Relaxed structures from a DFT study of H2O adsorbed on α-cristobalite SiO2(101) with 2.4 OSiMe3 and 2.4 OH per nm²

They can include metastable forms and reference structures, such as a clean host or a free molecule. Learned potentials proposed many of the starting structures, and made any amorphous part.

A slab (C12H50O65Si36), relaxed in r2SCAN+rVV10 with the first 40 atoms held:
163
Lattice="12.8567 0 0 -2.0524 12.6918 0 0 0 29" pbc="T T F"
H 7.08 2.814 5
H 3.353 5.987 5
H -0.375 9.16 5
H 8.755 12.333 5
H 1.73 0.184 5.474
H 10.859 3.357 5.474
H 7.132 6.53 5.474
H 3.405 9.703 5.474
O 5.86 1.102 6.332
O 2.133 4.275 6.332
O 11.262 7.448 6.332
O 7.535 10.621 6.332
Si 6.589 2.542 6.355
Si 2.862 5.715 6.355
Si -0.866 8.888 6.355
Si 8.264 12.061 6.355
Si 2.254 0.294 6.843
O 9.267 0.518 6.773
Si 11.383 3.467 6.843
O 5.539 3.691 6.773
Si 7.656 6.64 6.843
O 1.812 6.864 6.773
Si 3.929 9.813 6.843
O 10.941 10.037 6.773
O 0 2.816 6.898
O 9.129 5.989 6.898
O 5.402 9.162 6.898
O 1.675 12.335 6.898
Si 5.232 0.017 7.345
O 2.383 1.84 7.29
Si 1.505 3.19 7.345
O 11.512 5.013 7.29
Si 10.634 6.363 7.345
O 7.785 8.186 7.29
Si 6.907 9.536 7.345
O 4.058 11.358 7.29
O 7.806 2.577 7.414
O 4.078 5.75 7.414
O 0.351 8.923 7.414
O 9.48 12.096 7.414
Si 9.105 1.724 7.833
Si 5.376 4.891 7.848
Si 1.649 8.066 7.839
O 10.411 2.671 7.866
O 6.681 5.845 7.865
O 2.954 9.02 7.866
Si 10.777 11.236 7.851
O -0.773 12.188 7.866
O 5.286 0.643 8.832
O 1.535 3.809 8.845
O 10.693 7.004 8.825
O 6.913 10.126 8.862
O 8.889 1.128 9.311
O 5.179 4.283 9.329
O 1.439 7.463 9.316
O 10.568 10.652 9.342
O 9.541 5.113 10.195
O 2.092 11.448 10.24
Si 4.817 0.227 10.315
O 0.464 1.91 10.278
Si 1.104 3.393 10.346
Si 10.219 6.577 10.306
O 5.812 8.272 10.354
Si 6.482 9.736 10.376
O 11.086 0.586 10.684
O 3.613 6.913 10.734
Si 9.602 1.206 10.752
O 3.71 1.27 10.846
O 7.354 3.741 10.757
Si 5.852 4.337 10.799
Si 2.124 7.517 10.775
O 9.124 7.632 10.839
O -0.131 10.112 10.767
Si -1.636 10.694 10.822
O -0.004 4.413 10.935
O 5.409 10.802 10.961
O 6.069 0.275 11.329
Si 12.551 0.908 11.291
O 9.713 2.726 11.297
O 2.371 3.453 11.346
Si 8.853 4.094 11.25
O 11.477 6.599 11.314
O 2.193 9.041 11.325
Si 1.371 10.425 11.263
O 5.941 5.852 11.35
Si 5.078 7.227 11.359
O 7.753 9.788 11.374
O -1.546 12.208 11.393
O 8.697 0.339 11.756
Si 3.613 2.542 11.843
O 4.963 3.428 11.791
O 1.224 6.632 11.769
O 10.335 9.787 11.815
Si -0.121 5.742 11.855
Si 8.997 8.878 11.865
Si 5.303 12.142 11.854
O 12.483 1.523 12.789
O 8.906 4.702 12.753
O 1.421 11.011 12.787
H 12.14 2.415 12.903
H 8.387 5.488 12.946
O 5.038 7.727 12.879
H 1.087 11.897 12.961
O 3.38 1.983 13.332
O 8.785 8.308 13.345
H 4.422 8.41 13.252
O -0.321 5.346 13.401
O 5.135 11.838 13.437
H 7.659 2.314 13.526
H -0.012 8.425 13.53
H 2.728 9.859 13.765
H 11.142 8.134 13.889
H 6.036 1.848 14.03
H 6.387 9.757 14.014
H 4.146 10.357 13.989
O 3.587 9.568 14.101
H 6.682 6.191 14.207
H 9.978 1.057 14.336
C 7.085 1.855 14.333
H 3.835 4.914 14.286
C -0.706 8.051 14.29
H 7.957 11.994 14.261
H 0.915 3.523 14.479
H 2.203 6.738 14.632
Si 7.706 0.139 14.699
C 9.573 0.15 14.791
H 5.222 3.953 14.786
Si -0.23 6.315 14.763
Si 8.065 8.149 14.831
Si 3.179 2.584 14.874
C 4.171 4.156 14.998
H 8.171 5.649 15.032
C 7.398 6.419 15.002
C 6.707 9.399 14.992
H 0.841 1.865 15.075
H 7.184 2.505 15.207
C 1.363 2.818 15.181
H -0.628 8.719 15.151
C 1.512 6.399 15.408
H 5.829 8.984 15.491
H 10.471 5.454 15.62
H 7.059 10.254 15.569
H 9.921 0.112 15.827
H 3.403 0.314 15.834
H 1.875 5.449 15.796
H 6.842 6.351 15.942
H 4.899 1.23 16.044
H 4.11 4.595 15.996
C 11.497 5.496 15.993
H 9.766 9.49 16.015
C 3.813 1.302 16.061
H 3.83 11.885 16.095
H 1.191 3.189 16.195
H 11.829 4.467 16.156
H 1.558 7.132 16.219
H 10.126 7.771 16.204
C 9.321 8.502 16.159
C 4.88 12.14 16.246
H 5.389 11.241 16.591
H 11.493 6.003 16.959
H 6.982 0.188 17.05
H 3.514 1.554 17.082
H 8.816 8.505 17.129

A slab (C12H50O65Si36), relaxed in r2SCAN+rVV10 with the first 40 atoms held:
163
Lattice="12.8567 0 0 -2.0524 12.6918 0 0 0 29" pbc="T T F"
H 7.08 2.814 5
H 3.353 5.987 5
H -0.375 9.16 5
H 8.755 12.333 5
H 1.73 0.184 5.474
H 10.859 3.357 5.474
H 7.132 6.53 5.474
H 3.405 9.703 5.474
O 5.86 1.102 6.332
O 2.133 4.275 6.332
O 11.262 7.448 6.332
O 7.535 10.621 6.332
Si 6.589 2.542 6.355
Si 2.862 5.715 6.355
Si -0.866 8.888 6.355
Si 8.264 12.061 6.355
Si 2.254 0.294 6.843
O 9.267 0.518 6.773
Si 11.383 3.467 6.843
O 5.539 3.691 6.773
Si 7.656 6.64 6.843
O 1.812 6.864 6.773
Si 3.929 9.813 6.843
O 10.941 10.037 6.773
O 0 2.816 6.898
O 9.129 5.989 6.898
O 5.402 9.162 6.898
O 1.675 12.335 6.898
Si 5.232 0.017 7.345
O 2.383 1.84 7.29
Si 1.505 3.19 7.345
O 11.512 5.013 7.29
Si 10.634 6.363 7.345
O 7.785 8.186 7.29
Si 6.907 9.536 7.345
O 4.058 11.358 7.29
O 7.806 2.577 7.414
O 4.078 5.75 7.414
O 0.351 8.923 7.414
O 9.48 12.096 7.414
Si 9.105 1.724 7.833
Si 5.376 4.891 7.847
Si 1.649 8.066 7.839
O 10.411 2.672 7.866
O 6.681 5.845 7.865
O 2.954 9.02 7.866
Si 10.777 11.236 7.851
O -0.773 12.188 7.866
O 5.285 0.643 8.832
O 1.533 3.808 8.845
O 10.692 7.005 8.825
O 6.912 10.127 8.862
O 8.889 1.128 9.311
O 5.18 4.282 9.328
O 1.44 7.463 9.316
O 10.568 10.652 9.342
O 9.537 5.116 10.196
O 2.084 11.45 10.237
Si 4.812 0.227 10.314
O 0.456 1.915 10.281
Si 1.101 3.395 10.347
Si 10.217 6.58 10.306
O 5.808 8.274 10.352
Si 6.478 9.738 10.375
O 11.082 0.583 10.691
O 3.612 6.914 10.739
Si 9.599 1.207 10.754
O 3.705 1.272 10.844
O 7.354 3.74 10.758
Si 5.853 4.337 10.797
Si 2.123 7.52 10.776
O 9.122 7.636 10.839
O -0.135 10.109 10.772
Si -1.639 10.695 10.823
O -0.005 4.418 10.935
O 5.405 10.806 10.956
O 6.062 0.275 11.331
Si 12.548 0.908 11.294
O 9.713 2.727 11.296
O 2.367 3.453 11.347
Si 8.853 4.095 11.251
O 5.942 5.853 11.347
O 11.473 6.601 11.315
O 2.193 9.044 11.323
Si 1.367 10.426 11.263
Si 5.079 7.227 11.359
O 7.747 9.791 11.374
O -1.546 12.21 11.391
O 8.689 0.343 11.757
Si 3.61 2.543 11.842
O 4.961 3.429 11.789
O 1.221 6.637 11.77
O 10.329 9.792 11.817
Si -0.123 5.746 11.856
Si 8.991 8.881 11.866
Si 5.297 12.143 11.853
O 12.481 1.521 12.793
O 8.907 4.702 12.753
O 1.42 11.013 12.787
H 12.14 2.413 12.909
H 8.397 5.496 12.943
O 5.045 7.727 12.879
H 1.083 11.899 12.961
O 3.381 1.986 13.333
O 8.777 8.311 13.346
H 4.424 8.406 13.252
O -0.321 5.353 13.402
O 5.13 11.834 13.435
H 7.656 2.311 13.531
H -0.016 8.434 13.522
H 2.721 9.85 13.767
H 11.139 8.143 13.881
H 6.03 1.848 14.026
H 6.387 9.765 14.034
H 4.138 10.352 13.988
O 3.582 9.562 14.102
H 3.817 4.935 14.234
H 6.685 6.181 14.221
H 9.969 1.023 14.312
C 7.076 1.852 14.335
C -0.71 8.06 14.282
H 7.943 11.959 14.328
H 0.914 3.54 14.466
H 2.2 6.758 14.641
Si 7.691 0.133 14.702
H 5.215 3.99 14.736
C 9.556 0.143 14.809
Si -0.233 6.326 14.761
Si 8.063 8.145 14.834
Si 3.181 2.612 14.865
C 4.164 4.191 14.955
H 8.185 5.643 15.027
C 7.409 6.41 15.008
C 6.693 9.381 15.006
H 0.846 1.884 15.069
H -0.632 8.73 15.142
H 7.173 2.501 15.21
C 1.364 2.84 15.171
C 1.506 6.415 15.413
H 5.811 8.945 15.478
H 10.467 5.468 15.617
H 7.029 10.222 15.614
H 9.895 0.157 15.849
H 1.871 5.467 15.802
H 3.425 0.36 15.864
H 4.111 4.648 15.946
C 11.492 5.51 15.991
H 6.866 6.339 15.955
H 9.755 9.503 16.008
H 4.91 1.296 16.069
C 3.823 1.356 16.076
H 3.788 11.919 16.081
H 1.19 3.215 16.183
H 11.822 4.482 16.157
H 1.544 7.148 16.224
H 10.135 7.789 16.198
C 9.322 8.511 16.155
C 4.847 12.13 16.238
H 5.32 11.203 16.559
H 11.487 6.019 16.957
H 6.978 0.156 17.058
H 3.513 1.622 17.09
H 8.821 8.51 17.128

A slab (C12H50O65Si36), relaxed in r2SCAN+rVV10 with the first 40 atoms held:
163
Lattice="12.8567 0 0 -2.0524 12.6918 0 0 0 29" pbc="T T F"
H 7.08 2.814 5
H 3.353 5.987 5
H -0.375 9.16 5
H 8.755 12.333 5
H 1.73 0.184 5.474
H 10.859 3.357 5.474
H 7.132 6.53 5.474
H 3.405 9.703 5.474
O 5.86 1.102 6.332
O 2.133 4.275 6.332
O 11.262 7.448 6.332
O 7.535 10.621 6.332
Si 6.589 2.542 6.355
Si 2.862 5.715 6.355
Si -0.866 8.888 6.355
Si 8.264 12.061 6.355
Si 2.254 0.294 6.843
O 9.267 0.518 6.773
Si 11.383 3.467 6.843
O 5.539 3.691 6.773
Si 7.656 6.64 6.843
O 1.812 6.864 6.773
Si 3.929 9.813 6.843
O 10.941 10.037 6.773
O 0 2.816 6.898
O 9.129 5.989 6.898
O 5.402 9.162 6.898
O 1.675 12.335 6.898
Si 5.232 0.017 7.345
O 2.383 1.84 7.29
Si 1.505 3.19 7.345
O 11.512 5.013 7.29
Si 10.634 6.363 7.345
O 7.785 8.186 7.29
Si 6.907 9.536 7.345
O 4.058 11.358 7.29
O 7.806 2.577 7.414
O 4.078 5.75 7.414
O 0.351 8.923 7.414
O 9.48 12.096 7.414
Si 9.105 1.72 7.836
Si 5.376 4.892 7.845
Si 1.649 8.07 7.836
O 10.407 2.676 7.867
O 6.682 5.843 7.867
O 2.958 9.015 7.865
Si 10.777 11.234 7.853
O -0.775 12.19 7.864
O 5.289 0.643 8.834
O 10.682 7.002 8.828
O 6.95 10.154 8.843
O 1.496 3.785 8.861
O 8.9 1.099 9.305
O 5.165 4.303 9.332
O 1.431 7.488 9.32
O 10.585 10.621 9.333
O 9.598 5.1 10.241
O 2.079 11.438 10.205
Si 4.821 0.205 10.314
Si 10.243 6.582 10.319
O 5.88 8.236 10.253
Si 6.508 9.723 10.335
O 0.437 1.927 10.38
Si 1.101 3.392 10.386
O 11.09 0.554 10.719
O 7.361 3.78 10.708
O 3.636 6.942 10.662
Si 9.598 1.147 10.757
Si 5.85 4.339 10.793
Si 2.151 7.558 10.759
O -0.112 10.065 10.779
Si -1.61 10.674 10.811
O 3.726 1.252 10.864
O 9.132 7.608 10.877
O 5.388 10.739 10.904
O 0.035 4.444 11.012
Si 8.859 4.061 11.232
O 6.077 0.223 11.327
O 9.672 2.674 11.295
O 2.411 3.459 11.334
O 11.516 6.638 11.307
Si 5.105 7.24 11.267
O 2.245 9.069 11.336
Si 1.383 10.439 11.276
O -1.5 12.191 11.345
Si 12.548 0.873 11.369
O 5.915 5.848 11.384
O 7.755 9.778 11.356
O 8.69 0.262 11.744
Si 3.634 2.533 11.845
O 4.998 3.403 11.785
O 1.278 6.667 11.771
O 10.339 9.785 11.808
Si 5.296 12.058 11.841
Si -0.079 5.804 11.873
Si 8.999 8.884 11.871
O 8.893 4.607 12.768
O 5.036 7.85 12.768
O 1.423 11.078 12.767
O 12.488 1.358 12.89
H 4.676 8.734 12.89
H 1.019 11.942 12.903
H 8.465 5.44 12.99
O 3.409 2.01 13.347
H 11.891 2.057 13.261
H 0.093 8.643 13.321
O 8.749 8.343 13.356
O 5.136 11.635 13.384
O -0.29 5.542 13.46
H 7.7 2.063 13.689
H 10.209 3.503 13.768
H 11.294 8.356 13.845
H 6.004 1.678 13.979
H 11.621 4.015 13.998
O 11.068 3.224 14.117
H 4.062 4.942 14.218
C -0.521 8.315 14.162
H 9.906 0.106 14.289
H 1.079 3.769 14.344
H 2.429 6.902 14.252
C 7.007 1.609 14.404
H 6.38 9.793 14.444
H 7.177 5.956 14.64
H 5.376 3.893 14.746
Si 0.01 6.627 14.719
Si 5.443 12.537 14.76
Si 3.234 2.681 14.863
C 4.342 4.18 14.949
Si 8.214 8.18 14.914
H 0.839 2.172 15.044
H -0.382 9.05 14.959
C 1.442 3.08 15.109
H 8.875 5.75 15.124
C 1.821 6.685 15.132
H 5.755 8.278 15.088
C 6.566 9.002 15.17
C 7.261 12.513 15.162
H 7.038 2.216 15.313
C 7.983 6.362 15.261
H 7.615 11.542 15.509
H 2.18 5.758 15.576
H 9.703 9.97 15.745
H 3.362 11.704 15.78
H 3.237 0.457 15.937
H 9.529 0.553 15.946
H 4.311 4.645 15.938
H 1.992 7.489 15.855
H 10.825 5.989 15.992
H 4.812 1.232 16.126
C 3.739 1.41 16.12
H 1.271 3.534 16.088
H 10.403 8.392 16.096
C 9.468 8.948 16.056
C 4.406 11.761 16.094
C -0.956 5.981 16.171
H 6.533 9.444 16.168
H 7.658 6.236 16.298
H 4.744 10.745 16.299
H -0.67 4.952 16.398
H 4.448 12.327 17.028
H 3.449 1.745 17.119
H -0.762 6.588 17.059
H 9.062 8.994 17.07

A slab (C12H50O65Si36), relaxed in r2SCAN+rVV10 with the first 40 atoms held:
163
Lattice="12.8567 0 0 -2.0524 12.6918 0 0 0 29" pbc="T T F"
H 7.08 2.814 5
H 3.353 5.987 5
H -0.375 9.16 5
H 8.755 12.333 5
H 1.73 0.184 5.474
H 10.859 3.357 5.474
H 7.132 6.53 5.474
H 3.405 9.703 5.474
O 5.86 1.102 6.332
O 2.133 4.275 6.332
O 11.262 7.448 6.332
O 7.535 10.621 6.332
Si 6.589 2.542 6.355
Si 2.862 5.715 6.355
Si -0.866 8.888 6.355
Si 8.264 12.061 6.355
Si 2.254 0.294 6.843
O 9.267 0.518 6.773
Si 11.383 3.467 6.843
O 5.539 3.691 6.773
Si 7.656 6.64 6.843
O 1.812 6.864 6.773
Si 3.929 9.813 6.843
O 10.941 10.037 6.773
O 0 2.816 6.898
O 9.129 5.989 6.898
O 5.402 9.162 6.898
O 1.675 12.335 6.898
Si 5.232 0.017 7.345
O 2.383 1.84 7.29
Si 1.505 3.19 7.345
O 11.512 5.013 7.29
Si 10.634 6.363 7.345
O 7.785 8.186 7.29
Si 6.907 9.536 7.345
O 4.058 11.358 7.29
O 7.806 2.577 7.414
O 4.078 5.75 7.414
O 0.351 8.923 7.414
O 9.48 12.096 7.414
Si 9.104 1.722 7.837
Si 5.376 4.886 7.849
Si 1.65 8.069 7.836
Si 10.779 11.238 7.847
O 10.411 2.67 7.865
O 6.676 5.848 7.867
O 2.955 9.019 7.866
O -0.773 12.191 7.866
O 5.273 0.661 8.826
O 1.544 3.816 8.84
O 10.669 6.978 8.838
O 6.914 10.166 8.843
O 8.886 1.124 9.314
O 5.194 4.249 9.325
O 1.445 7.47 9.315
O 10.585 10.649 9.337
Si 4.829 0.271 10.325
O 0.438 1.942 10.272
Si 1.085 3.42 10.337
O 9.509 5.129 10.283
Si 10.198 6.587 10.335
O 5.816 8.336 10.335
O 2.112 11.491 10.266
Si 6.499 9.8 10.361
O 11.086 0.576 10.672
O 3.623 6.936 10.733
Si 9.606 1.214 10.755
O 7.338 3.715 10.84
Si 5.849 4.33 10.801
Si 2.13 7.547 10.771
O 9.123 7.674 10.847
O -0.092 10.124 10.754
Si -1.596 10.706 10.804
O 3.74 1.331 10.869
O -0.016 4.465 10.889
O 5.416 10.838 10.967
O 6.105 0.338 11.308
Si 12.55 0.909 11.271
O 9.731 2.734 11.284
Si 8.842 4.093 11.34
O 5.955 5.875 11.266
O 11.471 6.636 11.328
Si 5.109 7.241 11.28
O 2.245 9.069 11.307
O 7.784 9.854 11.332
Si 1.403 10.447 11.281
O 2.333 3.476 11.359
O -1.51 12.229 11.359
O 8.718 0.353 11.78
O 4.911 3.517 11.842
Si -0.121 5.773 11.839
O 1.225 6.669 11.764
Si 9.014 8.935 11.85
O 10.372 9.817 11.809
Si 3.579 2.589 11.876
Si 5.306 12.178 11.87
O 12.481 1.495 12.783
O 8.901 4.677 12.833
O 1.434 11.013 12.8
H 12.08 2.36 12.917
O 5.124 7.682 12.852
H 0.945 11.817 12.996
H 4.818 8.556 13.113
H 8.11 5.031 13.296
O 8.748 8.43 13.348
O 3.328 2.055 13.365
H 7.476 2.26 13.429
O -0.287 5.341 13.379
O 5.09 11.848 13.431
H 0.126 8.474 13.687
H 6.235 6.245 13.802
H 5.79 1.962 13.869
H 6.052 4.743 14.028
H 11.293 8.049 13.968
C 6.818 1.904 14.226
O 6.671 5.467 14.182
H 0.955 3.538 14.348
H 2.349 6.674 14.345
H 9.316 11.346 14.263
H 9.745 0.562 14.444
C -0.561 8.004 14.396
H 6.314 10.036 14.405
H -0.52 12.414 14.464
Si 7.321 0.184 14.739
Si -0.042 6.252 14.759
H 10.658 10.326 14.774
Si 2.706 1.849 14.887
Si 8.561 9.052 14.876
C 9.618 10.585 14.986
H 0.269 2.116 15.127
H 6.933 2.593 15.068
C 1.123 2.794 15.127
H 1.113 12.059 15.079
C 2.318 0.048 15.156
C 1.774 6.285 15.19
H 6.204 8.433 15.163
C 6.751 9.38 15.16
C 9.097 0.282 15.278
H -0.548 8.611 15.306
H 2.18 5.309 15.455
H 10.74 5.377 15.739
H 7.416 12.041 15.699
H 3.156 12.133 15.799
H 4.225 3.51 15.922
H 8.614 6.812 15.889
H 9.196 1.056 16.044
H 1.941 6.957 16.037
H 9.579 11.039 15.979
H 4.877 1.883 16.127
C 3.959 2.467 16.119
H 1.147 3.311 16.088
C 11.775 5.451 16.076
H 10.163 7.628 16.136
C 9.086 7.772 16.113
H 6.599 9.844 16.137
C 4.207 12.163 16.089
H -0.152 12.626 16.161
H 12.126 4.441 16.288
H 4.518 11.138 16.305
H 6.341 0.048 17.013
H 11.789 6.017 17.009
H 3.528 2.426 17.123
H 8.766 8.074 17.114

A slab (C12H48O64Si36), relaxed in r2SCAN+rVV10 with the first 40 atoms held:
160
Lattice="12.8567 0 0 -2.0524 12.6918 0 0 0 29" pbc="T T F"
H 7.08 2.814 5
H 3.353 5.987 5
H -0.375 9.16 5
H 8.755 12.333 5
H 1.73 0.184 5.474
H 10.859 3.357 5.474
H 7.132 6.53 5.474
H 3.405 9.703 5.474
O 5.86 1.102 6.332
O 2.133 4.275 6.332
O 11.262 7.448 6.332
O 7.535 10.621 6.332
Si 6.589 2.542 6.355
Si 2.862 5.715 6.355
Si -0.866 8.888 6.355
Si 8.264 12.061 6.355
Si 2.254 0.294 6.843
O 9.267 0.518 6.773
Si 11.383 3.467 6.843
O 5.539 3.691 6.773
Si 7.656 6.64 6.843
O 1.812 6.864 6.773
Si 3.929 9.813 6.843
O 10.941 10.037 6.773
O 0 2.816 6.898
O 9.129 5.989 6.898
O 5.402 9.162 6.898
O 1.675 12.335 6.898
Si 5.232 0.017 7.345
O 2.383 1.84 7.29
Si 1.505 3.19 7.345
O 11.512 5.013 7.29
Si 10.634 6.363 7.345
O 7.785 8.186 7.29
Si 6.907 9.536 7.345
O 4.058 11.358 7.29
O 7.806 2.577 7.414
O 4.078 5.75 7.414
O 0.351 8.923 7.414
O 9.48 12.096 7.414
Si 9.104 1.722 7.835
Si 5.377 4.891 7.847
Si 1.649 8.069 7.839
O 10.41 2.671 7.866
O 6.681 5.845 7.866
O 2.957 9.016 7.865
Si 10.778 11.235 7.854
O -0.774 12.19 7.865
O 5.281 0.635 8.836
O 10.675 7.001 8.828
O 6.937 10.151 8.846
O 1.519 3.802 8.851
O 8.881 1.123 9.31
O 5.18 4.295 9.333
O 1.43 7.486 9.323
O 10.587 10.64 9.344
O 9.613 5.067 10.219
O 2.121 11.405 10.234
Si 4.84 0.184 10.321
O 0.488 1.887 10.302
Si 10.251 6.551 10.317
O 5.881 8.223 10.259
Si 6.511 9.709 10.341
Si 1.123 3.371 10.36
O 11.095 0.577 10.654
O 7.376 3.768 10.728
O 3.635 6.937 10.667
Si 9.598 1.161 10.752
Si 5.864 4.323 10.798
Si 2.139 7.526 10.771
O -0.109 10.097 10.788
Si -1.619 10.668 10.828
O 3.733 1.213 10.886
O 9.14 7.564 10.902
O 5.4 10.72 10.94
O 0.024 4.376 10.994
O 6.112 0.23 11.311
Si 12.55 0.882 11.294
O 9.684 2.671 11.333
O 2.418 3.429 11.322
Si 8.875 4.066 11.259
O 11.538 6.599 11.285
Si 5.105 7.226 11.272
O 7.774 9.757 11.34
Si 1.391 10.423 11.301
O 5.912 5.832 11.389
O 2.21 9.029 11.373
O -1.553 12.181 11.405
O 8.726 0.24 11.738
Si 3.641 2.51 11.847
O 5.003 3.379 11.779
O 1.284 6.593 11.759
O 10.348 9.747 11.809
Si 5.317 12.06 11.848
Si -0.082 5.738 11.867
Si 9.002 8.853 11.876
O 12.45 1.485 12.797
O 8.91 4.676 12.76
O 5.046 7.832 12.776
O 1.432 11.062 12.792
H 12.072 2.362 12.912
H 8.463 5.512 12.923
H 4.664 8.707 12.901
H 1.079 11.948 12.92
O 3.395 1.998 13.351
O -0.305 5.418 13.427
O 8.73 8.339 13.367
H 0.019 8.506 13.423
O 5.14 11.685 13.4
H 7.665 2.125 13.641
H 11.188 8.223 13.845
H 5.974 1.727 13.952
H 3.884 4.971 14.15
C -0.648 8.158 14.217
H 9.885 0.321 14.303
H 6.394 9.871 14.343
C 6.982 1.677 14.368
H 0.941 3.638 14.397
H 6.883 6.044 14.423
H 2.274 6.833 14.508
H 5.258 3.997 14.673
Si -0.157 6.443 14.743
Si 5.438 12.618 14.756
Si 3.191 2.684 14.857
C 4.216 4.241 14.893
Si 8.1 8.139 14.887
H 0.848 2.002 15.049
H -0.545 8.862 15.046
C 1.376 2.956 15.128
H 8.492 5.646 15.065
C 7.66 6.346 15.133
H 5.671 8.48 15.143
C 6.546 9.131 15.128
C 7.26 12.63 15.152
H 7.013 2.304 15.264
C 1.608 6.535 15.322
H 7.656 11.648 15.41
H 1.973 5.597 15.735
H 10.573 5.669 15.749
H 3.379 11.769 15.803
H 4.184 4.729 15.87
H 9.668 9.743 15.921
H 3.327 0.492 15.992
H 9.499 0.605 15.998
H 4.863 1.352 16.131
C 3.782 1.475 16.138
H 1.193 3.362 16.126
C 11.617 5.704 16.062
H 7.223 6.236 16.13
H 1.686 7.298 16.103
H 10.265 8.097 16.132
C 9.367 8.712 16.125
H 6.593 9.658 16.083
C 4.421 11.857 16.114
H 11.934 4.678 16.266
H 4.78 10.855 16.351
H 11.674 6.265 16.997
H 4.452 12.452 17.029
H 3.492 1.825 17.132
H 8.933 8.684 17.128
